Relaxed point defects in VCuK2S4 (Fddd)

Each is one defect in a periodic cell, named by the atoms that it adds and removes. Nearby atoms may have rearranged, and its site needn't be the most stable one. Unless it was free, the lattice is the bulk crystal's, which may come from another functional.

S in place of one Cu atom (Cu5K12S25V6, charge +3), loosely relaxed in r2SCAN:
48
Lattice="-8.0339 6.4676 0 -8.0339 -6.4676 0 0 6.4676 11.5028" pbc="T T T"
K -3.595 -1.437 0.749
K -8.944 -1.944 0.99
S -9.202 3.208 1.227
K -6.123 5.032 1.167
S -6.191 -3.631 1.512
S -11.224 0.354 1.711
S -0.808 0.477 1.677
S -3.697 2.906 2.118
S -5.815 0.086 2.374
S -6.951 1.736 2.598
V -10.184 2.006 2.615
Cu -12.81 1.599 2.794
V -15.483 1.68 2.84
Cu -2.071 1.676 3.116
V -4.677 1.701 3.568
S -11.475 3.105 3.898
S -8.442 1.367 3.992
S -6.187 6.829 4.037
S -8.578 -3.44 4.116
K -11.197 -1.367 4.466
S -3.328 0.419 4.545
K -8.768 4.816 4.466
K -6.028 -1.753 4.968
S -5.672 3.063 5.143
K -12.757 1.604 6.806
S -4.684 3.35 7.05
S -7.28 5.883 7.132
K -9.861 7.954 7.057
S -9.774 -0.436 7.153
K -7.383 1.482 7.263
S -10.214 3.481 7.377
S -7.348 9.853 7.512
S -12.658 6.069 7.568
Cu -3.323 4.855 8.183
V -6.009 4.731 8.365
Cu -8.679 4.713 8.5
V -0.668 4.709 8.54
V -11.355 4.777 8.707
Cu -14.046 4.729 8.802
S -4.734 6.114 9.416
S -10.175 9.979 9.585
S -7.145 3.532 9.727
S -9.974 6.041 9.816
S -15.61 5.928 9.923
K -10.034 1.523 10.093
S -12.555 3.576 10.072
K -7.397 8.063 10.266
K -12.641 7.899 10.382

S in place of one Cu atom (Cu5K12S25V6, charge +1), loosely relaxed in r2SCAN:
48
Lattice="-8.0339 6.4676 0 -8.0339 -6.4676 0 0 6.4676 11.5028" pbc="T T T"
K -6.097 4.805 1.083
K -8.592 -1.591 1.171
K -3.275 -1.544 1.179
S -8.881 2.855 1.421
S -5.835 0.433 1.522
S -5.963 -3.567 1.638
S -3.372 2.988 1.563
S -8.556 6.909 1.622
S -11.204 0.269 1.702
V -4.652 1.7 2.743
V -9.917 1.649 2.839
Cu -1.944 1.754 2.832
Cu -12.608 1.573 2.868
V -15.313 1.676 2.855
S -7.904 0.926 3.762
S -6.046 2.929 3.845
S -11.171 2.934 4.033
S -8.523 -3.5 4.072
S -3.403 0.513 4.077
S -6.065 6.891 4.141
S -9.468 -0.162 4.36
K -5.812 -1.621 4.538
K -8.666 4.933 4.479
K -3.774 4.647 4.719
K -12.702 1.636 6.972
K -9.999 8.095 6.959
K -7.337 1.673 7.065
S -7.45 10.113 7.33
S -9.976 -0.288 7.381
S -10.106 3.625 7.356
S -7.264 6.116 7.394
S -12.609 6.165 7.378
S -4.777 3.532 7.47
Cu -14.052 4.885 8.571
V -11.376 4.864 8.601
Cu -8.696 4.861 8.642
Cu -3.347 4.878 8.615
V -0.661 4.896 8.585
V -6.025 4.86 8.657
S -7.436 -0.303 9.81
S -12.657 3.575 9.789
S -9.929 10.099 9.827
S -7.284 3.604 9.902
S -10.14 6.097 9.887
S -4.764 6.132 9.865
K -7.372 8.084 10.238
K -10.048 1.658 10.285
K -12.673 8.111 10.334

S in place of one V atom (Cu6K12S25V5, charge +1), loosely relaxed in r2SCAN:
48
Lattice="-8.0339 6.4676 0 -8.0339 -6.4676 0 0 6.4676 11.5028" pbc="T T T"
K -5.97 4.795 1.115
K -8.73 -1.566 1.151
K -3.358 -1.618 1.211
S -11.22 0.433 1.55
S -6.31 -3.766 1.671
S -5.949 0.323 1.677
S -8.728 2.943 1.662
S -3.434 2.881 1.657
S -8.564 6.779 1.823
Cu -12.542 1.74 2.737
S -15.39 1.488 2.892
Cu -7.353 1.624 2.892
V -4.717 1.621 2.909
V -9.993 1.661 2.865
Cu -2.176 1.618 2.953
S -6.119 6.795 3.933
S -8.439 -3.811 4.111
S -8.785 0.347 4.108
S -11.285 2.926 4.097
S -5.957 2.914 4.127
S -3.493 0.377 4.21
K -6.014 -1.569 4.619
K -3.304 4.833 4.558
K -8.716 4.807 4.658
K -12.734 1.633 7.04
K -7.383 1.609 6.983
K -10.075 8.039 7.097
S -9.987 -0.346 7.401
S -10.145 3.572 7.39
S -4.796 3.602 7.382
S -12.663 6.104 7.403
S -7.294 6.133 7.405
S -7.496 10.061 7.387
Cu -14.094 4.843 8.637
V -11.408 4.828 8.629
Cu -8.722 4.842 8.626
Cu -3.374 4.848 8.635
V -6.041 4.859 8.642
V -0.705 4.855 8.645
S -7.478 -0.358 9.891
S -12.666 3.554 9.856
S -7.291 3.582 9.876
S -10.154 6.086 9.873
S -4.784 6.107 9.895
S -9.99 10.054 9.886
K -10.065 1.636 10.226
K -12.735 8.048 10.183
K -7.392 8.085 10.305

S in place of one V atom (Cu6K12S25V5, charge -1), loosely relaxed in r2SCAN:
48
Lattice="-8.0339 6.4676 0 -8.0339 -6.4676 0 0 6.4676 11.5028" pbc="T T T"
K -8.5 -1.817 1.248
K -3.207 -1.513 1.208
K -6.03 4.926 1.246
S -5.754 -3.179 1.432
S -5.913 0.444 1.543
S -11.311 0.279 1.637
S -3.451 2.985 1.607
S -8.824 2.813 1.651
S -8.418 6.917 1.87
Cu -12.723 1.79 2.648
V -4.719 1.679 2.826
V -10.035 1.484 2.885
Cu -7.38 1.558 2.859
Cu -2.128 1.752 2.854
S -7.912 7.311 3.826
S -8.725 0.177 4.069
S -3.457 0.4 4.064
S -5.998 2.899 4.09
S -5.926 6.962 4.063
S -8.5 -3.658 4.17
S -11.264 2.693 4.186
K -5.891 -1.748 4.257
K -3.366 4.83 4.519
K -8.784 4.492 4.693
K -7.287 1.509 6.932
K -12.793 1.641 6.984
K -10.096 8.085 6.958
S -4.784 3.624 7.303
S -7.359 6.12 7.298
S -9.962 -0.326 7.371
S -12.667 6.082 7.373
S -7.468 10.094 7.444
S -10.186 3.532 7.457
V -6.069 4.872 8.537
Cu -8.744 4.858 8.606
Cu -3.381 4.882 8.581
Cu -14.101 4.902 8.699
V -11.424 4.86 8.66
V -0.708 4.885 8.654
S -7.279 3.595 9.788
S -4.83 6.16 9.776
S -7.519 -0.312 9.935
S -12.685 3.628 9.927
S -10.151 6.123 9.869
S -10.015 10.078 9.856
K -10.09 1.676 10.248
K -7.44 8.074 10.31
K -12.731 8.2 10.457

S in place of one V atom (Cu6K12S25V5, charge -3), loosely relaxed in r2SCAN:
48
Lattice="-8.0339 6.4676 0 -8.0339 -6.4676 0 0 6.4676 11.5028" pbc="T T T"
S -5.852 -3.378 1.34
K -3.37 -1.541 1.318
K -6.047 4.991 1.279
K -8.648 -1.909 1.463
S -11.187 0.289 1.565
S -6.065 0.345 1.604
S -3.524 2.807 1.556
S -8.794 2.915 1.612
S -8.659 6.754 1.974
Cu -12.702 1.654 2.58
V -10.034 1.606 2.842
V -4.784 1.589 2.838
Cu -7.405 1.66 2.884
Cu -2.141 1.801 3.052
S -7.741 7.53 3.72
S -11.367 2.834 4.034
S -5.838 6.64 3.958
S -3.574 0.324 4.096
S -5.979 2.906 4.105
K -6.243 -2.021 4.192
S -8.8 0.426 4.171
S -1.17 3.375 4.356
K -8.752 4.716 4.511
K -3.524 4.997 4.626
K -10.022 8.08 6.736
K -7.224 1.538 6.87
K -12.719 1.611 6.854
S -7.226 6.049 7.241
S -12.613 5.971 7.265
S -9.872 -0.333 7.419
S -10.067 3.479 7.408
S -4.696 3.53 7.451
S -7.454 10.005 7.493
Cu -14.019 4.822 8.646
V -11.341 4.814 8.574
Cu -8.662 4.853 8.551
V -5.994 4.866 8.587
Cu -3.306 4.897 8.639
V -0.622 4.881 8.698
S -10.098 6.161 9.735
S -4.759 6.232 9.766
S -7.352 -0.293 9.883
S -12.567 3.607 9.896
S -7.232 3.688 9.893
S -9.936 10.176 9.986
K -9.926 1.626 10.426
K -7.412 8.037 10.376
K -12.637 8.174 10.41

S in place of one V atom (Cu6K12S25V5, charge -2, atomic moments summing to 0.7 μB), relaxed in r2SCAN:
48
Lattice="-8.0339 6.4676 0 -8.0339 -6.4676 0 0 6.4676 11.5028" pbc="T T T"
S -5.918 -3.38 1.344
K -3.396 -1.546 1.28
K -6.034 4.961 1.252
K -8.658 -1.856 1.375
S -3.519 2.804 1.54
S -11.228 0.303 1.575
S -6.066 0.354 1.6
S -8.828 2.917 1.636
S -8.523 6.863 2.095
Cu -12.747 1.724 2.562
V -4.784 1.597 2.824
V -10.069 1.601 2.858
Cu -7.42 1.651 2.881
Cu -2.167 1.79 3.032
S -7.718 7.337 3.924
S -5.786 6.682 3.963
S -3.566 0.33 4.084
S -11.399 2.828 4.052
S -5.983 2.914 4.086
S -9.016 -3.19 4.249
K -6.167 -1.889 4.199
S -8.818 0.418 4.169
K -8.814 4.569 4.588
K -3.429 4.898 4.604
K -10.026 8.104 6.762
K -7.223 1.535 6.896
K -12.716 1.623 6.907
S -7.23 6.057 7.241
S -12.618 5.984 7.263
S -9.88 -0.352 7.401
S -10.082 3.483 7.419
S -4.693 3.542 7.427
S -7.445 10.012 7.511
Cu -8.669 4.863 8.545
V -11.349 4.833 8.579
V -5.994 4.866 8.574
Cu -3.309 4.892 8.637
Cu -14.024 4.852 8.659
V -0.63 4.882 8.7
S -10.098 6.174 9.734
S -4.764 6.215 9.775
S -7.377 -0.277 9.89
S -12.575 3.634 9.905
S -7.24 3.673 9.853
S -9.941 10.172 9.984
K -9.971 1.653 10.305
K -7.415 8.044 10.36
K -12.662 8.175 10.382

K in place of one S atom (Cu6K13S23V6, charge +1), relaxed in r2SCAN:
48
Lattice="-8.0339 6.4676 0 -8.0339 -6.4676 0 0 6.4676 11.5028" pbc="T T T"
K -3.319 -1.446 1.027
K -8.714 -1.774 1.077
K -5.951 4.784 1.073
S -11.265 0.199 1.404
S -3.393 2.752 1.587
S -6.068 0.41 1.689
S -8.83 3.159 1.734
S -8.309 6.977 1.666
S -5.902 -3.302 1.874
V -9.973 1.497 2.504
Cu -12.564 1.606 2.682
V -4.647 1.54 2.864
Cu -1.901 1.564 2.852
V -15.232 1.81 2.999
Cu -7.344 1.793 2.961
S -3.343 0.18 3.986
S -8.648 -3.546 4.172
S -5.789 2.827 4.196
S -13.847 0.651 4.253
S -9.061 0.813 4.319
K -3.309 4.91 4.486
K -8.178 4.989 4.452
K -6.682 -1.188 4.637
K -11.66 3.67 4.805
K -10.141 8.019 6.918
K -7.357 1.598 7.094
S -12.653 5.846 7.183
K -4.805 7.895 7.298
S -9.983 -0.447 7.387
S -10.115 3.364 7.419
S -7.316 5.99 7.397
S -7.518 9.91 7.405
S -4.781 3.5 7.457
Cu -14.085 4.717 8.559
V -11.415 4.709 8.559
Cu -8.737 4.73 8.625
V -0.694 4.766 8.631
V -6.061 4.754 8.669
Cu -3.377 4.801 8.679
S -10.201 6.053 9.726
S -7.415 -0.419 9.802
S -12.659 3.506 9.857
S -7.316 3.498 9.916
S -4.835 6.055 9.904
S -9.977 10.022 9.917
K -10.016 1.517 10.277
K -12.725 8.084 10.346
K -7.499 8.017 10.364

K in place of one S atom (Cu6K13S23V6, charge +2, atomic moments summing to 0.8 μB), loosely relaxed in r2SCAN:
48
Lattice="-8.0339 6.4676 0 -8.0339 -6.4676 0 0 6.4676 11.5028" pbc="T T T"
K -8.712 -1.813 1.023
K -3.312 -1.386 0.971
K -5.93 4.776 1.035
S -11.221 0.278 1.418
S -3.395 2.751 1.603
S -6.099 0.421 1.71
S -8.771 3.183 1.703
S -8.316 6.977 1.676
S -5.896 -3.329 1.848
Cu -12.694 1.431 2.545
V -9.923 1.596 2.536
V -4.647 1.535 2.875
Cu -1.9 1.561 2.861
V -15.242 1.804 2.999
Cu -7.332 1.834 2.995
S -3.344 0.166 3.986
S -8.632 -3.547 4.174
S -5.766 2.821 4.229
S -5.843 7.053 4.232
S -9.051 0.879 4.333
K -8.211 4.958 4.543
K -3.299 4.861 4.561
K -6.699 -1.156 4.713
K -11.774 3.66 4.817
K -10.131 8.009 6.957
K -7.348 1.601 7.162
S -12.65 5.877 7.224
K -4.801 7.889 7.319
S -9.971 -0.433 7.378
S -10.121 3.389 7.39
S -4.781 3.519 7.435
S -7.321 6.01 7.416
S -7.502 9.924 7.403
Cu -14.082 4.728 8.583
V -11.41 4.711 8.574
Cu -8.734 4.724 8.627
V -0.69 4.769 8.627
V -6.059 4.757 8.663
Cu -3.373 4.81 8.658
S -7.427 -0.428 9.825
S -10.185 6.026 9.768
S -12.655 3.49 9.851
S -7.307 3.482 9.899
S -4.831 6.051 9.898
S -9.983 10.015 9.895
K -10.019 1.521 10.237
K -12.719 8.062 10.236
K -7.467 8.011 10.274

Cu in place of one S atom (Cu7K12S23V6, charge +1), relaxed in r2SCAN:
48
Lattice="-8.0339 6.4676 0 -8.0339 -6.4676 0 0 6.4676 11.5028" pbc="T T T"
K -8.535 -1.726 1.053
K -3.251 -1.412 1.124
K -5.866 4.832 1.132
S -3.29 2.872 1.534
S -11.219 0.343 1.649
S -5.948 0.475 1.722
S -8.734 3.129 1.685
S -8.26 7.011 1.672
S -5.725 -3.386 1.825
V -9.892 1.623 2.683
V -4.545 1.688 2.849
Cu -1.817 1.698 2.824
V -15.142 1.842 2.968
Cu -7.237 1.87 2.961
Cu -12.398 1.84 3.153
S -3.262 0.378 4.036
S -8.504 -3.375 4.052
S -5.707 3.032 4.099
S -5.872 7.126 4.318
S -8.836 0.824 4.37
K -8.411 5.036 4.411
K -5.929 -1.487 4.573
K -3.197 4.983 4.575
Cu -10.561 2.368 4.963
S -10.422 3.491 6.929
K -10.205 8.035 6.923
K -7.447 1.505 7.119
K -4.988 7.907 7.236
S -7.455 5.975 7.339
S -4.9 3.516 7.403
S -12.864 6.102 7.371
S -7.684 10.031 7.37
S -10.164 -0.334 7.52
Cu -8.922 4.593 8.355
V -11.593 4.715 8.408
V -6.234 4.701 8.61
Cu -14.245 4.771 8.613
Cu -3.544 4.79 8.707
V -0.862 4.785 8.674
S -12.766 3.438 9.704
S -7.545 3.37 9.736
S -10.272 5.859 9.658
S -7.594 -0.501 9.947
S -5.066 5.945 9.948
S -10.144 9.958 9.894
K -10.173 1.543 10.288
K -7.562 8.068 10.326
K -12.833 8.066 10.363

Cu in place of one V atom (Cu7K12S24V5, charge -4), relaxed in r2SCAN:
48
Lattice="-8.0339 6.4676 0 -8.0339 -6.4676 0 0 6.4676 11.5028" pbc="T T T"
K -3.346 -1.61 1.285
K -8.624 -1.86 1.419
K -6.103 5.109 1.421
S -5.936 -3.47 1.544
S -8.78 6.725 1.543
S -5.978 0.375 1.59
S -8.753 2.87 1.589
S -11.238 0.329 1.655
S -3.487 2.911 1.656
Cu -15.388 1.632 2.873
Cu -12.696 1.621 2.871
V -9.998 1.624 2.873
Cu -7.363 1.623 2.874
V -4.728 1.616 2.874
Cu -2.04 1.605 2.869
S -3.49 0.322 4.094
S -11.244 2.914 4.089
S -8.786 -3.494 4.198
S -8.755 0.378 4.159
S -5.972 2.865 4.158
S -5.936 6.717 4.199
K -6.11 -1.863 4.327
K -8.621 5.105 4.326
K -3.343 4.851 4.466
K -12.734 1.565 6.802
K -10.031 8.143 6.805
K -7.37 1.62 6.937
S -9.959 -0.346 7.382
S -10.128 3.589 7.372
S -4.777 3.581 7.384
S -12.64 6.117 7.376
S -7.292 6.125 7.386
S -7.445 10.053 7.375
Cu -14.057 4.852 8.626
V -11.385 4.851 8.626
Cu -8.718 4.852 8.628
V -6.044 4.852 8.628
Cu -3.354 4.853 8.627
V -0.658 4.852 8.626
S -7.445 -0.347 9.874
S -12.641 3.584 9.875
S -7.293 3.579 9.87
S -10.13 6.115 9.882
S -4.777 6.123 9.871
S -9.958 10.049 9.87
K -7.368 8.09 10.316
K -10.03 1.559 10.448
K -12.735 8.143 10.452

Cu in place of one V atom (Cu7K12S24V5, charge -3, atomic moments summing to 0.8 μB), relaxed in r2SCAN:
48
Lattice="-8.0339 6.4676 0 -8.0339 -6.4676 0 0 6.4676 11.5028" pbc="T T T"
K -3.346 -1.612 1.288
K -8.637 -1.826 1.413
K -6.091 5.062 1.404
S -5.975 -3.48 1.559
S -5.966 0.377 1.598
S -8.764 2.867 1.598
S -8.745 6.731 1.558
S -11.254 0.335 1.654
S -3.471 2.905 1.655
Cu -15.39 1.625 2.874
Cu -12.718 1.622 2.873
V -10.012 1.623 2.874
Cu -7.362 1.622 2.874
V -4.713 1.617 2.875
Cu -2.008 1.615 2.874
S -3.471 0.329 4.093
S -11.258 2.909 4.094
S -8.748 -3.491 4.191
S -8.765 0.379 4.151
S -5.961 2.862 4.15
S -5.976 6.724 4.184
K -6.096 -1.819 4.343
K -8.636 5.064 4.336
K -3.345 4.851 4.461
K -12.739 1.566 6.798
K -10.026 8.147 6.8
K -7.368 1.62 6.922
S -9.957 -0.353 7.38
S -10.135 3.593 7.373
S -4.781 3.594 7.378
S -12.633 6.115 7.377
S -7.291 6.123 7.39
S -7.446 10.055 7.382
Cu -14.055 4.852 8.626
V -11.385 4.851 8.625
Cu -8.72 4.852 8.626
V -6.044 4.852 8.627
Cu -3.355 4.853 8.627
V -0.658 4.852 8.625
S -7.446 -0.349 9.867
S -12.634 3.587 9.872
S -7.291 3.582 9.863
S -10.137 6.11 9.879
S -4.781 6.111 9.876
S -9.956 10.057 9.871
K -7.368 8.088 10.329
K -10.025 1.557 10.45
K -12.738 8.142 10.453

V in place of one Cu atom (Cu5K12S24V7, charge +2), loosely relaxed in r2SCAN:
48
Lattice="-8.0339 6.4676 0 -8.0339 -6.4676 0 0 6.4676 11.5028" pbc="T T T"
K -8.723 -1.703 1.109
K -3.351 -1.61 1.121
K -6.007 4.949 1.102
S -6.105 -3.585 1.637
S -6.045 0.361 1.631
S -8.674 2.89 1.639
S -8.625 6.83 1.634
S -11.279 0.346 1.661
S -3.448 2.909 1.671
V -15.399 1.62 2.875
Cu -12.726 1.622 2.874
V -10.065 1.622 2.873
V -7.359 1.621 2.873
V -4.657 1.622 2.874
Cu -1.999 1.622 2.873
S -8.624 -3.587 4.114
S -3.447 0.339 4.079
S -8.674 0.353 4.109
S -11.278 2.895 4.087
S -6.047 2.88 4.118
S -6.104 6.826 4.111
K -6.005 -1.706 4.645
K -8.724 4.944 4.636
K -3.351 4.851 4.627
K -12.718 1.6 7
K -10.053 8.105 6.999
K -7.368 1.619 7.055
S -9.961 -0.358 7.377
S -10.127 3.588 7.392
S -4.777 3.595 7.377
S -12.644 6.116 7.392
S -7.288 6.132 7.407
S -7.451 10.039 7.406
Cu -14.072 4.853 8.626
V -11.387 4.852 8.625
Cu -8.708 4.852 8.626
V -6.027 4.851 8.626
Cu -3.354 4.852 8.626
V -0.678 4.852 8.626
S -7.452 -0.333 9.845
S -7.289 3.571 9.844
S -12.644 3.589 9.859
S -10.128 6.117 9.858
S -4.778 6.108 9.874
S -9.961 10.062 9.875
K -7.367 8.086 10.194
K -10.053 1.6 10.252
K -12.718 8.105 10.251

V in place of one Cu atom (Cu5K12S24V7, charge +1, atomic moments summing to 2.6 μB), loosely relaxed in r2SCAN:
48
Lattice="-8.0339 6.4676 0 -8.0339 -6.4676 0 0 6.4676 11.5028" pbc="T T T"
K -8.735 -1.689 1.113
K -3.35 -1.61 1.144
K -5.989 4.928 1.117
S -6.128 -3.571 1.628
S -11.365 0.333 1.643
S -5.964 0.391 1.635
S -8.768 2.859 1.637
S -3.368 2.914 1.646
S -8.608 6.816 1.624
V -15.401 1.619 2.874
Cu -12.78 1.621 2.875
V -10.165 1.622 2.873
V -7.368 1.622 2.873
V -4.565 1.62 2.875
Cu -1.957 1.619 2.875
S -8.608 -3.577 4.123
S -3.369 0.325 4.104
S -8.768 0.384 4.109
S -11.364 2.91 4.105
S -5.964 2.852 4.112
S -6.127 6.811 4.12
K -5.99 -1.687 4.631
K -8.734 4.931 4.633
K -3.349 4.851 4.604
K -12.721 1.607 7.001
K -10.045 8.097 7.002
K -7.365 1.621 7.082
S -9.96 -0.355 7.377
S -10.13 3.587 7.383
S -4.773 3.593 7.377
S -12.636 6.12 7.384
S -7.281 6.125 7.395
S -7.451 10.05 7.393
Cu -14.061 4.854 8.626
V -11.383 4.853 8.625
Cu -8.711 4.853 8.626
V -6.03 4.853 8.625
Cu -3.353 4.854 8.626
V -0.67 4.853 8.625
S -7.452 -0.343 9.857
S -12.636 3.586 9.867
S -7.282 3.58 9.855
S -10.131 6.12 9.868
S -4.774 6.113 9.874
S -9.96 10.061 9.873
K -10.046 1.609 10.249
K -12.72 8.099 10.249
K -7.365 8.084 10.167

One K vacancy (Cu12K23S48V12, charge -1), relaxed in r2SCAN:
95
Lattice="-5.356 -12.9352 0 -8.0339 0 -11.5028 5.356 -6.4676 -11.5028" pbc="T T T"
S -6.109 -16.513 -21.372
S -5.949 -12.581 -21.384
S -3.433 -10.053 -21.383
S -3.269 -6.106 -21.368
V -7.363 -17.778 -20.126
V -4.691 -11.317 -20.143
S -8.609 -16.514 -18.884
S -3.44 -12.583 -18.905
S -5.941 -10.048 -18.901
S -0.755 -6.106 -18.887
K -6.015 -14.549 -18.495
K -3.362 -8.078 -18.49
K -7.384 -11.335 -16.041
K -1.994 -11.317 -16.032
K -4.852 -17.759 -15.856
K -4.528 -4.885 -15.86
S -7.468 -15.676 -15.709
S -4.579 -13.247 -15.651
S -4.8 -9.398 -15.654
S -1.903 -6.968 -15.713
S -2.096 -15.822 -15.636
S -10.006 -13.21 -15.586
S 0.631 -9.437 -15.585
S -7.289 -6.828 -15.624
Cu -0.674 -14.578 -14.37
V -8.705 -14.487 -14.388
Cu -6.029 -14.491 -14.42
V -3.343 -14.526 -14.408
Cu -3.347 -8.156 -14.429
V -0.668 -8.156 -14.389
Cu -8.71 -8.096 -14.373
V -6.034 -8.121 -14.405
Cu -11.377 -14.526 -14.332
Cu 2.005 -8.116 -14.346
S -4.607 -15.773 -13.185
S -7.435 -13.215 -13.166
S -1.939 -9.426 -13.167
S -4.765 -6.875 -13.186
S -2.082 -13.293 -13.136
S -7.29 -9.36 -13.133
S 0.539 -6.863 -13.143
S -4.552 -2.845 -13.139
K -2.066 -17.788 -12.718
K -10.048 -11.311 -12.718
K -4.686 -11.315 -12.702
K 0.681 -11.321 -12.72
K -7.303 -4.851 -12.723
K -6.162 -14.752 -10.454
K -3.219 -7.884 -10.458
K -0.697 -14.56 -10.278
K -8.692 -8.092 -10.278
K 1.994 -8.063 -10.276
K -6.015 -1.624 -10.274
S -8.618 -12.585 -9.877
S -3.271 -12.578 -9.868
S -6.116 -10.044 -9.858
S -0.763 -10.044 -9.883
S -3.447 -16.503 -9.844
S -5.935 -6.115 -9.849
S -0.564 -6.107 -9.774
S -3.452 -3.599 -9.783
Cu -10.04 -11.32 -8.633
V -7.363 -11.327 -8.625
Cu -4.687 -11.307 -8.631
V -2.017 -11.307 -8.635
Cu 0.666 -11.302 -8.64
V -4.698 -4.859 -8.568
Cu -7.368 -4.841 -8.633
V 0.677 -4.832 -8.564
Cu 3.353 -4.827 -8.63
Cu -2.011 -4.853 -8.542
S -6.103 -12.589 -7.39
S -0.755 -12.572 -7.394
S -8.619 -10.078 -7.369
S -3.263 -10.047 -7.385
S -3.445 -6.121 -7.32
S 1.96 -6.074 -7.328
S -5.974 -3.59 -7.343
S -0.586 -3.574 -7.321
K -6.022 -8.099 -6.996
K -0.661 -8.07 -6.967
K -3.351 -14.549 -6.95
K -3.369 -1.596 -6.93
K -4.719 -11.325 -4.524
K -1.984 -4.855 -4.501
S -7.292 -13.302 -4.084
S -2.104 -9.348 -4.12
S -4.605 -6.837 -4.105
S 0.604 -2.869 -4.074
V -3.351 -8.093 -2.867
V -0.667 -1.616 -2.84
S -4.785 -13.276 -1.593
S -4.605 -9.362 -1.624
S -2.09 -6.83 -1.625
S -1.908 -2.887 -1.595
